Relaxed crystal structures

KBr2 (I4/mmm), relaxed in r2SCAN+rVV10:
{"group": "I4/mmm", "cell": {"a": 4.4, "c": 21.697}, "sites": [["K", "4e", 0, 0, 0.1503], ["Br", "4e", 0, 0, 0.3082], ["Br", "4e", 0, 0, 0.4428]]}

K2SnO2F2 (I4/mmm), relaxed in r2SCAN+rVV10:
{"group": "I4/mmm", "cell": {"a": 4.007, "c": 13.393}, "sites": [["Sn", "2a", 0, 0, 0], ["O", "4c", 0, 0.5, 0], ["F", "4e", 0, 0, 0.1576], ["K", "4e", 0, 0, 0.3548]]}

K2PbO2F2 (I4/mmm), relaxed in r2SCAN+rVV10:
{"group": "I4/mmm", "cell": {"a": 4.173, "c": 13.564}, "sites": [["Pb", "2a", 0, 0, 0], ["O", "4c", 0, 0.5, 0], ["F", "4e", 0, 0, 0.1645], ["K", "4e", 0, 0, 0.3557]]}

K2TeO4 (I4/mmm), relaxed in r2SCAN+rVV10:
{"group": "I4/mmm", "cell": {"a": 3.946, "c": 13.186}, "sites": [["Te", "2a", 0, 0, 0], ["O", "4c", 0, 0.5, 0], ["O", "4e", 0, 0, 0.1406], ["K", "4e", 0, 0, 0.3417]]}

K2GeO2F2 (I4/mmm), relaxed in r2SCAN+rVV10:
{"group": "I4/mmm", "cell": {"a": 3.723, "c": 13.292}, "sites": [["Ge", "2a", 0, 0, 0], ["O", "4c", 0, 0.5, 0], ["F", "4e", 0, 0, 0.1484], ["K", "4e", 0, 0, 0.3526]]}

K3Sn2O4F3 (I4/mmm), relaxed in r2SCAN+rVV10:
{"group": "I4/mmm", "cell": {"a": 3.996, "c": 21.954}, "sites": [["F", "2a", 0, 0, 0], ["K", "2b", 0, 0, 0.5], ["Sn", "4e", 0, 0, 0.0981], ["O", "8g", 0, 0.5, 0.097], ["F", "4e", 0, 0, 0.194], ["K", "4e", 0, 0, 0.3145]]}
